Relaxed structures: Fm-3m CaF2(110) on P4/nmm LaOBr(001)

5 cells of CaF2(110) on 6 of LaOBr(001), with [1-11] along [120]; the film is strained by +2.4% and −3.4% in the plane and +1.1% along its normal. The learned potential PET-MAD placed the film on the substrate, for up to three pairs of terminations. DFT then relaxed up to 6 Å on each side of the interface, with the rest of the substrate held and the rest of the film rigid, and the same atoms of each slab alone.

The interface (36 Br, 50 Ca, 100 F, 36 La and 36 O atoms), relaxed in r2SCAN+rVV10:
258
Lattice="4.1433 8.2866 0 -8.2866 8.2866 0 0 0 53.76" pbc="T T F"
Br -2.073 4.146 6.573
Br 2.07 4.146 6.573
Br -6.216 8.29 6.573
Br -2.073 8.29 6.573
Br 2.07 8.29 6.573
Br -2.073 12.433 6.573
La 0.003 2.072 8.161
La -4.14 6.215 8.161
La 0.003 6.215 8.161
La -4.14 10.358 8.161
La 0.003 10.358 8.161
La -4.14 14.502 8.161
O -2.067 2.072 9.355
O -4.137 4.145 9.358
O 0.007 4.145 9.358
O -6.21 6.216 9.355
O -2.067 6.216 9.355
O 2.076 6.216 9.355
O -8.28 8.289 9.358
O -4.136 8.289 9.358
O 0.007 8.289 9.358
O -6.21 10.359 9.355
O -2.067 10.359 9.355
O -4.136 12.432 9.358
La -2.071 4.146 10.558
La 2.073 4.146 10.558
La -6.214 8.289 10.558
La -2.071 8.289 10.558
La 2.073 8.289 10.558
La -2.071 12.433 10.558
Br 0 2.072 12.05
Br -4.143 6.215 12.05
Br 0 6.215 12.05
Br -4.143 10.358 12.05
Br 0 10.358 12.05
Br -4.143 14.502 12.05
Br -2.072 4.143 14.075
Br 2.072 4.143 14.075
Br -6.215 8.287 14.075
Br -2.072 8.287 14.075
Br 2.072 8.287 14.075
Br -2.072 12.43 14.075
La 0 2.072 15.569
La -4.143 6.215 15.569
La 0 6.215 15.569
La -4.143 10.358 15.569
La 0 10.358 15.569
La -4.143 14.502 15.569
O 0 0 16.763
O -2.072 2.072 16.763
O -4.143 4.143 16.763
O 0 4.143 16.763
O -6.215 6.215 16.763
O -2.072 6.215 16.763
O 2.072 6.215 16.763
O -4.143 8.287 16.763
O 0 8.287 16.763
O -6.215 10.358 16.763
O -2.072 10.358 16.763
O -4.143 12.43 16.763
La -2.072 4.143 17.957
La 2.072 4.143 17.957
La -6.215 8.287 17.957
La -2.072 8.287 17.957
La 2.072 8.287 17.957
La -2.072 12.43 17.957
Br 0 2.072 19.451
Br -4.143 6.215 19.451
Br 0 6.215 19.451
Br -4.143 10.358 19.451
Br 0 10.358 19.451
Br -4.143 14.502 19.451
Br -2.072 4.143 21.476
Br 2.072 4.143 21.476
Br -6.215 8.287 21.476
Br -2.072 8.287 21.476
Br 2.072 8.287 21.476
Br -2.072 12.43 21.476
La 0.004 2.075 22.964
La -4.132 6.224 22.965
La -0.004 6.213 22.964
La -4.153 10.349 22.964
La -0.004 10.356 22.956
La -4.138 14.506 22.955
O -4.139 4.145 24.143
O -6.198 6.218 24.15
O 2.078 6.215 24.144
O -8.281 8.287 24.142
O -0.004 8.288 24.142
O 2.067 10.36 24.146
O -4.146 12.429 24.141
O 0 4.144 24.178
O -2.061 6.216 24.165
O -4.143 8.287 24.179
O -6.225 10.358 24.163
O -2.087 10.356 24.15
La -2.082 4.132 25.346
La 2.072 8.287 25.332
La -6.202 12.444 25.342
La -2.072 12.43 25.319
La -6.225 8.279 25.362
La -2.06 8.296 25.363
Br -0.071 2.012 26.901
Br -4.05 6.182 26.911
Br 0.074 6.278 26.901
Br -4.239 10.395 26.913
Br -0.071 10.361 26.896
Br -4.068 14.498 26.894
F -1.863 7.866 29.648
F 2.651 7.144 29.707
F -6.437 8.788 29.659
F 1.481 9.511 29.718
F 0.168 12.12 29.734
F -4.327 12.819 29.738
F 0.691 2.916 29.808
F -0.706 5.454 29.811
F -5.207 6.2 29.835
F -3.092 10.457 29.835
Ca -0.405 0.887 29.897
Ca -2.936 5.856 29.935
Ca 0.391 7.482 29.893
Ca -5.365 10.798 29.936
Ca -2.079 12.472 29.991
Ca -0.007 4.184 31.634
Ca -5.817 7.502 31.629
Ca -2.483 9.155 31.628
Ca 0.831 10.805 31.597
Ca -4.988 14.137 31.596
F -1.038 2.1 31.706
F -2.315 4.599 31.733
F 1.026 6.271 31.702
F -3.509 7.094 31.721
F -0.218 8.72 31.686
F -4.789 9.562 31.722
F -5.987 12.055 31.734
F -3.942 16.22 31.688
F -1.431 11.242 31.754
F -2.725 13.702 31.754
Ca -0.424 0.87 33.646
F 0.603 2.957 33.62
F -0.616 5.413 33.618
F -5.191 6.278 33.614
F 2.699 7.071 33.607
Ca 0.41 7.499 33.645
F -1.871 7.931 33.622
F -6.429 8.725 33.622
F 1.43 9.585 33.606
F -3.108 10.379 33.614
F 0.212 12.042 33.638
F -4.368 12.902 33.638
Ca -2.906 5.838 33.655
Ca -5.393 10.819 33.655
Ca -2.078 12.472 33.669
F -1.034 2.095 35.557
Ca -0.006 4.185 35.557
F -2.294 4.618 35.557
F 1.021 6.275 35.557
F -3.52 7.067 35.557
Ca -5.807 7.5 35.557
F -0.205 8.725 35.557
Ca -2.492 9.157 35.557
F -4.78 9.59 35.557
Ca 0.823 10.814 35.557
F -1.466 11.247 35.557
F -6.006 12.039 35.557
F -2.691 13.697 35.557
Ca -4.978 14.129 35.557
F -3.951 16.219 35.557
Ca -0.42 0.871 37.497
F 0.606 2.961 37.496
F -0.619 5.41 37.496
Ca -2.906 5.843 37.497
F -5.194 6.275 37.496
F 2.695 7.067 37.496
Ca 0.408 7.5 37.497
F -1.88 7.933 37.496
F -6.42 8.725 37.496
F 1.435 9.59 37.496
F -3.105 10.382 37.496
Ca -5.392 10.814 37.497
F 0.209 12.039 37.496
Ca -2.078 12.472 37.497
F -4.366 12.905 37.496
F -1.034 2.095 39.436
Ca -0.006 4.185 39.436
F -2.294 4.618 39.436
F 1.021 6.275 39.436
F -3.52 7.067 39.436
Ca -5.807 7.5 39.436
F -0.205 8.725 39.436
Ca -2.492 9.157 39.436
F -4.78 9.59 39.436
Ca 0.823 10.814 39.436
F -1.466 11.247 39.436
F -6.006 12.039 39.436
F -2.691 13.697 39.436
Ca -4.978 14.129 39.436
F -3.951 16.219 39.436
Ca -0.42 0.871 41.376
F 0.606 2.961 41.376
F -0.619 5.41 41.375
Ca -2.906 5.843 41.376
F -5.194 6.275 41.376
F 2.695 7.067 41.375
Ca 0.408 7.5 41.376
F -1.88 7.933 41.376
F -6.42 8.725 41.375
F 1.435 9.59 41.376
F -3.105 10.382 41.375
Ca -5.392 10.814 41.376
F 0.209 12.039 41.375
Ca -2.078 12.472 41.376
F -4.366 12.905 41.376
F -1.034 2.094 43.323
Ca -0.006 4.185 43.291
F -2.295 4.617 43.323
F 1.02 6.274 43.323
F -3.52 7.066 43.323
Ca -5.807 7.5 43.291
F -0.205 8.723 43.323
Ca -2.492 9.157 43.291
F -4.78 9.589 43.323
Ca 0.822 10.814 43.291
F -1.466 11.246 43.323
F -6.006 12.038 43.323
F -2.691 13.695 43.323
Ca -4.978 14.129 43.291
F -3.952 16.218 43.323
F 0.612 2.956 45.23
F -0.62 5.421 45.229
F -5.188 6.271 45.23
F 2.694 7.079 45.229
F -1.874 7.928 45.23
F -6.421 8.736 45.229
F 1.441 9.585 45.23
F -3.106 10.393 45.229
F 0.208 12.051 45.229
F -4.36 12.9 45.23
Ca -0.418 0.873 45.343
Ca -2.904 5.845 45.343
Ca 0.41 7.503 45.343
Ca -5.39 10.817 45.343
Ca -2.075 12.474 45.343
Ca -0.004 4.188 47.013
Ca -5.804 7.503 47.013
Ca -2.49 9.16 47.013
Ca 0.825 10.817 47.013
Ca -4.976 14.132 47.013
F -1.072 2.176 47.217
F -2.252 4.543 47.213
F 1.062 6.2 47.213
F -3.558 7.148 47.217
F -0.243 8.805 47.217
F -4.739 9.515 47.213
F -1.424 11.172 47.213
F -6.044 12.12 47.217
F -2.729 13.777 47.217
F -3.91 16.144 47.213

The strained slab of Fm-3m CaF2(110) alone (50 Ca and 100 F atoms), relaxed in r2SCAN+rVV10:
150
Lattice="4.1433 8.2866 0 -8.2866 8.2866 0 0 0 30.72" pbc="T T F"
F 0.642 2.888 6.631
F -0.657 5.484 6.63
F -5.159 6.203 6.631
F 2.658 7.142 6.631
F -1.844 7.86 6.63
F -6.457 8.799 6.631
F 1.471 9.517 6.63
F -3.142 10.456 6.631
F 0.172 12.114 6.63
F -4.33 12.832 6.631
Ca -0.421 0.872 6.817
Ca -2.908 5.844 6.817
Ca 0.407 7.501 6.817
Ca -5.394 10.816 6.817
Ca -2.079 12.473 6.817
Ca -0.008 4.186 8.495
Ca -5.808 7.501 8.497
Ca -2.494 9.158 8.495
Ca 0.821 10.816 8.496
Ca -4.98 14.13 8.496
F -1.039 2.106 8.606
F -2.291 4.61 8.606
F 1.023 6.268 8.606
F -3.525 7.078 8.606
F -0.211 8.735 8.606
F -4.777 9.582 8.607
F -1.463 11.24 8.606
F -6.011 12.05 8.606
F -2.697 13.707 8.606
F -3.949 16.212 8.607
Ca -0.423 0.871 10.546
F 0.604 2.96 10.51
F -0.621 5.411 10.511
Ca -2.909 5.843 10.546
F -5.196 6.275 10.51
F 2.694 7.068 10.51
Ca 0.406 7.5 10.546
F -1.882 7.932 10.511
F -6.421 8.725 10.511
F 1.433 9.589 10.51
F -3.107 10.383 10.511
Ca -5.395 10.815 10.546
F 0.208 12.04 10.511
Ca -2.08 12.472 10.546
F -4.368 12.904 10.511
F -1.037 2.096 12.453
Ca -0.009 4.185 12.453
F -2.297 4.618 12.453
F 1.018 6.276 12.453
F -3.523 7.067 12.453
Ca -5.809 7.5 12.453
F -0.208 8.725 12.453
Ca -2.495 9.157 12.453
F -4.783 9.59 12.453
Ca 0.82 10.815 12.453
F -1.468 11.248 12.453
F -6.009 12.04 12.453
F -2.694 13.697 12.453
Ca -4.981 14.129 12.453
F -3.954 16.22 12.453
Ca -0.423 0.871 14.393
F 0.603 2.961 14.392
F -0.622 5.41 14.392
Ca -2.909 5.843 14.393
F -5.197 6.276 14.392
F 2.692 7.067 14.392
Ca 0.405 7.5 14.393
F -1.883 7.933 14.392
F -6.423 8.725 14.392
F 1.432 9.59 14.392
F -3.108 10.382 14.392
Ca -5.395 10.815 14.393
F 0.206 12.04 14.392
Ca -2.081 12.472 14.393
F -4.369 12.905 14.392
F -1.037 2.096 16.332
Ca -0.009 4.185 16.332
F -2.297 4.618 16.332
F 1.018 6.276 16.332
F -3.523 7.067 16.332
Ca -5.809 7.5 16.332
F -0.208 8.725 16.332
Ca -2.495 9.157 16.332
F -4.783 9.59 16.332
Ca 0.82 10.815 16.332
F -1.468 11.248 16.332
F -6.009 12.04 16.332
F -2.694 13.697 16.332
Ca -4.981 14.129 16.332
F -3.954 16.22 16.332
Ca -0.423 0.871 18.272
F 0.603 2.961 18.271
F -0.622 5.41 18.271
Ca -2.909 5.843 18.272
F -5.197 6.276 18.271
F 2.692 7.067 18.271
Ca 0.405 7.5 18.272
F -1.883 7.933 18.271
F -6.423 8.725 18.271
F 1.432 9.59 18.271
F -3.108 10.382 18.271
Ca -5.395 10.815 18.272
F 0.206 12.04 18.271
Ca -2.081 12.472 18.272
F -4.369 12.905 18.271
F -1.037 2.094 20.219
Ca -0.009 4.185 20.187
F -2.298 4.617 20.219
F 1.017 6.275 20.219
F -3.523 7.066 20.219
Ca -5.81 7.5 20.187
F -0.208 8.723 20.219
Ca -2.495 9.157 20.187
F -4.783 9.589 20.219
Ca 0.819 10.814 20.187
F -1.469 11.246 20.219
F -6.009 12.038 20.219
F -2.694 13.695 20.219
Ca -4.981 14.129 20.187
F -3.955 16.218 20.219
F 0.609 2.957 22.126
F -0.623 5.422 22.125
F -5.191 6.271 22.126
F 2.692 7.079 22.125
F -1.877 7.928 22.126
F -6.424 8.736 22.125
F 1.438 9.586 22.126
F -3.109 10.394 22.125
F 0.206 12.051 22.125
F -4.363 12.9 22.126
Ca -0.421 0.874 22.238
Ca -2.907 5.845 22.238
Ca 0.407 7.503 22.238
Ca -5.393 10.817 22.238
Ca -2.078 12.475 22.238
Ca -0.006 4.188 23.909
Ca -5.807 7.503 23.909
Ca -2.492 9.16 23.909
Ca 0.822 10.818 23.909
Ca -4.978 14.132 23.909
F -1.075 2.176 24.113
F -2.255 4.543 24.109
F 1.059 6.201 24.109
F -3.561 7.148 24.113
F -0.246 8.806 24.113
F -4.741 9.515 24.109
F -1.427 11.173 24.109
F -6.047 12.12 24.113
F -2.732 13.778 24.113
F -3.913 16.145 24.109
